Relaxed point defects in YIr3 (R-3m)

Each is one defect in a periodic cell, named by the atoms that it adds and removes. Nearby atoms may have rearranged, and its site needn't be the most stable one. Unless it was free, the lattice is the bulk crystal's, which may come from another functional.

One Ir vacancy (Ir35Y12), relaxed in r2SCAN:
47
Lattice="10.552 0 0 5.276 -3.0461 8.7337 26.3801 -15.2306 17.4674" pbc="T T T"
Y 10.552 -3.065 5.017
Y 5.276 -3.046 5.082
Ir 9.248 -5.339 6.523
Ir 11.856 -5.339 6.523
Ir 14.512 -5.323 6.575
Ir 17.144 -5.323 6.575
Ir 7.906 -3.047 6.575
Ir 13.198 -3.047 6.575
Ir 10.552 -6.092 8.748
Ir 15.828 -6.122 8.711
Ir 8.029 -4.635 8.681
Ir 13.075 -4.635 8.681
Y 5.276 -3.046 8.679
Ir 15.828 -7.65 10.808
Ir 14.501 -5.324 10.809
Ir 17.155 -5.324 10.809
Ir 21.104 -7.615 10.914
Ir 9.233 -5.331 10.914
Ir 11.871 -5.331 10.914
Y 13.181 -7.61 12.343
Y 18.475 -7.61 12.343
Ir 15.828 -9.138 13.024
Ir 21.104 -9.198 13.097
Y 18.45 -10.652 13.75
Y 23.758 -10.652 13.75
Ir 25.066 -12.952 15.309
Ir 27.694 -12.952 15.309
Ir 22.389 -12.926 15.283
Ir 30.372 -12.926 15.283
Ir 21.104 -10.701 15.283
Ir 26.38 -10.644 15.257
Y 31.656 -15.078 17.426
Ir 23.716 -13.692 17.444
Ir 29.044 -13.692 17.444
Ir 26.38 -12.052 17.415
Y 18.598 -10.738 17.426
Y 23.61 -10.738 17.426
Ir 29.016 -15.241 19.543
Ir 34.296 -15.241 19.543
Ir 22.393 -12.928 19.542
Ir 25.071 -12.942 19.543
Ir 27.689 -12.942 19.543
Ir 30.367 -12.928 19.542
Y 26.38 -15.231 21.021
Y 31.656 -15.241 21.077
Ir 28.966 -16.724 21.83
Ir 34.346 -16.724 21.83
